Relaxed structures from a DFT study of interstitial H in amorphous In-Ga-Zn oxide (In:Ga:Zn = 3:1:2)

They can include metastable forms and reference structures, such as a clean host or a free molecule. Learned potentials proposed many of the starting structures, and made any amorphous part.

A periodic cell (Ga12HIn36O96Zn24, charge -1), relaxed in HSE06:
169
Lattice="13.0138 0 0 0 13.0138 0 0 0 13.0138" pbc="T T T"
Zn 7.368 7.495 0.036
O 12.208 2.819 0.056
In 5.428 4.245 0.345
O 10.736 0.09 0.384
In 8.654 4.295 0.447
O 4.818 9.713 0.393
O 7.579 12.926 0.416
O 3.494 3.104 0.502
O 1.943 8.074 0.533
O 4.651 12.935 0.488
Zn 10.217 9.062 0.737
In 1.317 9.967 0.998
O 7.005 3.022 1.172
Ga 9.209 12.655 1.227
In 1.19 6.311 1.343
Zn 11.848 11.736 1.298
O 12.437 5.134 1.414
O 9.644 10.818 1.404
Zn 10.79 6.153 1.54
Zn 2.844 12.86 1.589
Ga 12.404 3.299 1.822
O 4.552 7.4 1.847
O 7.419 8.379 1.782
Zn 6.147 12.788 1.791
O 9.085 5.325 2.23
In 5.473 9.189 2.224
O 12.549 10.073 2.223
O 2.598 11.039 2.247
O 5.271 4.726 2.371
O 10.33 7.855 2.359
In 2.868 3.156 2.545
Zn 8.255 10.158 2.476
O 0.852 2.648 2.623
O 2.483 5.228 2.564
O 10.869 2.859 2.749
O 6.492 11.046 2.687
O 12.494 12.85 2.803
O 9.157 0.275 2.951
O 2.994 1.02 3.075
In 6.223 3.112 3.173
Ga 4.743 6.233 3.233
O 0.451 7.062 3.167
O 6.098 0.96 3.302
In 8.337 7.306 3.335
In 12.085 8.506 3.532
Zn 1.004 0.952 3.626
In 10.997 0.987 3.674
In 9.656 4.139 3.893
O 4.634 9.421 4.109
Zn 12.799 11.357 4.127
O 4.318 3.056 4.24
O 6.309 6.801 4.222
O 7.932 3.072 4.268
O 8.226 9.363 4.269
In 2.838 10.691 4.312
In 1.663 5.979 4.44
In 7.894 0.921 4.545
O 0.766 9.639 4.559
O 3.659 6.547 4.702
In 4.418 0.905 4.751
O 8.889 5.963 4.827
In 6.324 10.697 4.803
O 1.486 12.26 4.807
O 12.592 1.448 5.113
O 11.299 4.656 5.141
O 11.096 11.637 5.116
O 1.365 4.149 5.277
O 10.93 8.326 5.264
O 4.503 11.827 5.303
O 9.776 1.458 5.499
In 9.69 10.198 5.54
O 7.908 11.899 5.46
Zn 7.094 5.79 5.692
Zn 3.091 3.421 5.774
In 4.519 8.087 5.804
O 6.255 1.15 6.026
O 2.796 1.496 6.006
In 12.639 3.325 6.049
In 10.454 6.348 6.096
O 1.111 7.146 6.196
Ga 1.106 8.993 6.221
O 2.92 9.571 6.271
Ga 1.601 0.187 6.399
In 11.148 0.208 6.612
O 6.071 9.493 6.557
O 6.569 4.464 6.987
Zn 9.609 2.713 7.102
O 7.726 6.912 7.233
O 0.023 12.8 7.311
O 3.511 4.219 7.443
O 9.258 9.35 7.379
In 4.241 11.1 7.382
In 7.624 12.729 7.365
O 9.699 4.621 7.488
Ga 7.501 8.682 7.492
In 5.968 2.486 7.629
O 12.976 9.493 7.562
O 11.507 2.154 7.683
Ga 0.453 6.382 7.709
O 4.547 7.26 7.698
O 2.585 12.312 7.714
Zn 4.961 5.394 7.833
O 11.637 6.823 7.769
O 9.641 12.284 7.756
O 0.116 4.553 7.859
O 8.095 1.723 7.977
Zn 11.128 8.758 8.068
O 5.883 12.106 8.285
In 0.4 11.243 8.544
In 7.895 5.289 8.614
O 1.242 2.001 8.793
In 2.002 3.965 8.781
Zn 3.246 7.666 8.993
In 11.086 5.039 9.065
O 1.704 6.467 9.07
O 3.764 9.964 9.113
Zn 2.493 0.549 9.257
Ga 12.46 1.987 9.338
O 7.112 9.047 9.268
O 5.934 5.115 9.567
Zn 10.173 12.189 9.644
Ga 8.439 1.728 9.819
O 11.827 11.257 9.833
O 8.289 3.555 9.917
O 9.388 6.072 9.855
Zn 5.46 -0.001 9.95
Zn 5.03 3.215 10.041
O 10.675 8.739 9.966
O 10.073 1.05 10.143
O 1.67 11.718 10.076
O 11.773 3.468 10.277
In 5.387 9.352 10.346
O 3.149 3.674 10.426
In 8.765 9.343 10.401
O 0.882 8.99 10.523
O 3.822 0.716 10.639
O 12.175 6.151 10.603
Ga 2.444 9.995 10.601
O 7.151 0.742 10.683
H 8.688 3.829 10.75
O 12.621 0.905 10.846
Zn 0.913 7.046 10.862
O 3.461 8.305 10.877
O 8.973 11.263 10.889
Zn 5.882 6.076 11.147
In 12.122 9.816 11.244
O 5.647 11.278 11.227
In 10.422 7.066 11.383
O 5.976 7.907 11.726
Zn 7.473 12.053 11.661
In 0.969 12.699 11.776
O 5.448 2.585 11.906
In 10.91 1.603 11.99
Zn 2.778 4.472 12.097
In 12.29 4.619 12.085
O 8.92 8.345 12.244
O 9.043 2.601 12.343
O 1.207 5.578 12.299
O 2.673 10.83 12.273
Ga 3.844 1.515 12.378
O 4.284 5.715 12.353
Zn 7.215 1.782 12.565
O 11.649 8.389 12.649
Ga 4.415 11.304 12.647
O 10.351 5.434 12.725
O 7.116 5.531 12.717
O 13 11.146 12.771
In 3.963 7.76 12.872
O 2.195 0.736 12.99

A periodic cell (Ga12In36O96Zn24), relaxed in r2SCAN:
168
Lattice="13.0138 0 0 0 13.0138 0 0 0 13.0138" pbc="T T T"
O 12.165 2.805 0.043
O 10.666 0.151 0.292
In 8.651 4.333 0.273
In 5.462 4.335 0.404
O 7.574 12.875 0.356
O 3.486 3.163 0.508
O 1.899 8.105 0.521
O 4.66 9.816 0.519
O 4.643 12.998 0.475
Zn 10.307 9.073 0.78
In 1.278 9.983 1.049
O 7.101 3.035 1.157
Ga 9.19 12.677 1.218
In 1.183 6.327 1.339
O 9.702 10.84 1.344
Zn 11.819 11.79 1.252
O 12.455 5.107 1.388
Zn 2.772 12.909 1.513
Zn 10.804 6.129 1.555
O 7.515 8.448 1.739
Ga 12.393 3.264 1.817
Zn 6.136 12.777 1.776
O 4.564 7.438 1.871
O 9.094 5.283 2.165
In 5.56 9.207 2.22
O 12.476 10.069 2.241
O 2.516 11.127 2.245
O 5.472 4.808 2.419
O 10.349 7.844 2.394
In 2.854 3.182 2.54
Zn 8.363 10.216 2.513
O 2.554 5.29 2.556
O 0.832 2.711 2.712
O 10.845 2.812 2.715
O 6.579 11.075 2.696
O 12.545 12.885 2.725
O 9.113 0.213 2.97
O 2.997 1.037 3.002
In 6.29 3.081 3.175
Ga 4.715 6.242 3.231
O 0.391 7.036 3.171
O 6.144 0.933 3.298
In 8.358 7.314 3.283
In 10.988 0.927 3.641
In 12.054 8.505 3.637
Zn 1.063 0.983 3.71
In 9.65 4.094 3.867
Zn 12.856 11.339 4.004
O 4.662 9.468 4.083
O 4.33 3.107 4.183
O 6.276 6.957 4.253
O 8.278 9.418 4.293
In 2.887 10.718 4.287
O 7.931 3.038 4.4
In 1.66 6.019 4.44
O 0.771 9.602 4.54
In 4.38 0.93 4.686
In 7.898 0.853 4.68
O 8.857 5.921 4.74
O 3.673 6.501 4.739
In 6.398 10.732 4.818
O 1.502 12.226 4.83
O 11.16 11.656 4.999
O 12.594 1.446 5.086
O 11.241 4.627 5.219
O 4.567 11.855 5.265
O 1.456 4.242 5.415
O 10.885 8.348 5.428
O 9.831 1.405 5.497
Zn 7.098 5.893 5.63
In 9.724 10.286 5.618
O 2.603 1.567 5.736
In 4.547 8.112 5.728
O 7.957 11.892 5.68
Zn 3.18 3.434 5.78
O 6.106 1.256 5.951
In 12.695 3.336 6.032
In 10.273 6.295 6.189
O 1.117 7.169 6.216
Ga 1.139 9.022 6.225
O 2.94 9.619 6.258
Ga 1.743 0.132 6.434
In 11.369 0.213 6.509
O 6.095 9.476 6.56
O 6.543 4.639 6.938
Zn 9.727 2.549 7.164
O 8.054 6.9 7.153
In 6.506 2.62 7.339
In 4.365 11.104 7.357
O 0.191 12.77 7.382
Ga 7.503 8.621 7.468
O 9.177 9.488 7.517
O 12.93 9.477 7.526
O 3.833 3.844 7.551
O 9.606 4.442 7.61
O 4.514 7.264 7.615
O 11.634 2.132 7.675
Ga 0.461 6.33 7.692
O 10.078 12.125 7.726
O 2.973 12.582 7.676
Zn 4.875 5.428 7.769
O 11.616 6.714 7.774
In 7.994 12.335 7.799
O 0.179 4.5 7.902
Zn 11.143 8.669 7.929
O 8.225 1.458 7.951
O 6.02 12.024 8.347
In 0.184 11.171 8.63
In 7.83 5.305 8.673
In 2.134 3.973 8.784
O 1.352 2.031 8.886
O 1.778 6.4 9.031
Zn 3.301 7.668 8.994
In 11.102 4.957 9.082
O 3.81 9.969 9.078
Zn 2.556 0.544 9.281
Ga 12.567 1.997 9.326
O 7.109 8.762 9.276
O 7.038 3.235 9.354
O 5.849 5.502 9.538
Zn 10.327 12.393 9.677
O 10.761 8.661 9.875
O 1.666 11.714 9.943
Ga 8.254 1.914 9.97
O 9.349 5.849 9.955
Zn 5.448 12.918 9.959
O 9.944 1.199 10.053
In 8.88 9.446 10.111
O 11.752 11.233 10.066
O 8.588 11.454 10.126
O 11.804 3.411 10.323
Zn 5.266 3.629 10.253
In 5.434 9.366 10.325
O 3.327 3.768 10.43
O 0.902 8.975 10.437
Ga 2.469 10.009 10.531
O 3.882 0.728 10.649
O 12.18 6.147 10.579
O 7.041 0.76 10.742
O 12.54 0.81 10.758
Zn 0.949 7.016 10.803
O 3.465 8.311 10.861
Zn 5.866 6.269 11.217
In 10.374 7.059 11.341
In 12.167 9.684 11.318
O 5.653 11.259 11.258
Zn 7.501 12.058 11.582
In 0.97 12.66 11.716
In 10.859 1.691 11.881
O 8.846 2.685 11.937
O 5.939 8.068 11.875
O 5.458 2.682 11.978
Zn 2.82 4.516 12.104
In 12.322 4.641 12.1
O 8.968 8.534 12.076
O 2.64 10.901 12.189
O 1.24 5.601 12.272
Ga 3.854 1.576 12.357
O 4.296 5.784 12.4
Zn 7.136 1.757 12.602
Ga 4.382 11.357 12.639
O 10.373 5.452 12.716
O 7.131 5.653 12.688
O 11.664 8.259 12.702
O 12.982 11.129 12.779
O 2.164 0.796 12.911
In 3.934 7.846 12.912
Zn 7.482 7.64 12.975
